Relaxed structures from a DFT study of the reaction O-H* + Si2Cl6 → O-Si(SiCl3)Cl2* + HCl (first ligand exchange; SiCl3 = trichlorosilyl) on amorphous InGaZnO4 with 6.9 OH per nm²

They can include metastable forms and reference structures, such as a clean host or a free molecule. Learned potentials proposed many of the starting structures, and made any amorphous part.

A slab (Cl5Ga12H13In12O55Si2Zn12), relaxed in r2SCAN+rVV10 with the first 49 atoms held:
111
Lattice="10.829 0 0 0.3179 10.7511 0 0 0 30" pbc="T T F"
H 6.159 1.301 6.038
H 9.985 6.903 6
O 6.706 1.677 6.732
H 1.831 8.44 6.737
O 10.09 6.826 6.95
O 8.868 9.608 7.05
H 6.772 5.285 7.134
O 2.513 8.651 7.381
H 3.297 10.146 7.561
Zn 3.717 7.121 7.902
Zn 6.086 3.032 8.03
O 6.423 4.947 7.963
O 2.601 5.678 8.016
In 7.698 0.346 8.124
Zn 0.766 6.134 8.088
Ga 9.493 8.29 8.071
O 3.888 10.652 8.162
O 5.386 7.717 8.442
O 4.489 2.702 9.114
O 0.259 7.92 9.051
O 1.716 3.176 9.243
Zn 1.709 9.127 9.236
Ga 4.83 9.322 9.173
O 7.258 2.042 9.269
In 2.622 1.39 9.402
H 9.552 5.044 9.396
O 10.501 5.272 9.447
O 6.345 10.305 9.376
O 8.415 7.617 9.45
In 3.377 4.463 9.578
In 6.727 6.307 9.645
O 9.246 10.389 9.787
O 0.994 0.127 9.881
O 3.435 8.629 10.243
In 5.629 1.426 10.6
O 8.09 4.944 10.619
O 4.987 5.459 10.582
Ga 10.218 0.599 10.681
O 9.913 2.411 10.734
Zn 8.079 2.971 10.749
In 10.23 7.105 10.838
In 7.68 9.351 10.783
In 0.573 3.853 10.89
O 3.678 0.929 11.12
O 2.184 5.177 11.183
Zn 4.381 7.154 11.381
O 6.287 7.765 11.385
O 6.467 2.804 11.964
Zn 2.419 8.977 11.968
O 0.553 8.513 11.888
O 6.583 0.072 11.97
O 1.541 2.353 12.107
O 10.396 5.534 12.203
Zn 5.667 4.57 12.292
Ga 8.678 4.976 12.444
O 9.968 0.341 12.526
O 8.747 8.319 12.493
Ga 2.905 1.19 12.868
O 3.318 7.32 12.908
Ga 7.084 7.534 13.066
Ga 10.274 9.34 13.107
O 8.903 3.291 13.192
O 7.171 5.714 13.208
In 2.319 5.428 13.272
O 3.061 10.1 13.33
In 10.758 2.183 13.443
In 6.583 1.28 13.584
O 4.265 4.597 13.67
O 4.482 1.646 13.852
O 6.016 8.443 14.246
Zn 4.099 8.615 14.166
O 1.631 1.332 14.441
O 1.028 4.065 14.514
O 1.271 6.619 14.739
Ga 4.759 3.233 14.761
O 10.772 9.598 14.863
O 7.503 0.012 14.994
O 6.627 2.937 15.016
Ga 8.422 3.401 15.013
H 1.794 7.325 15.184
Zn 1.866 10.301 15.189
O 9.75 2.146 15.444
O 9.161 5.026 15.411
Ga 7.004 9.246 15.579
Ga 0.231 5.376 15.706
O 2.828 8.65 15.688
Zn 9.26 0.341 15.758
O 8.26 7.982 15.935
In 1.553 2.588 16.077
O 3.678 3.145 16.288
Zn 10.242 8.46 16.368
Ga 8.545 6.301 16.641
H 3.167 8.581 16.586
O 5.826 9.646 16.946
O 1.483 0.696 16.987
H 4.101 2.653 17.003
O 10.365 6.672 16.968
O 0.915 4.27 17.143
O 10.046 10.138 17.406
H 0.74 0.459 17.559
O 7.412 5.385 17.666
H 0.489 4.35 18
H 6.737 5.912 18.103
H 9.387 10.083 18.106
Cl 4.649 7.232 18.342
Si 5.622 9.062 18.4
Cl 4.112 1.628 19.304
Cl 7.422 8.736 19.362
Cl 2.345 9.786 19.712
Si 4.288 10.392 19.801
Cl 4.92 10.204 21.728
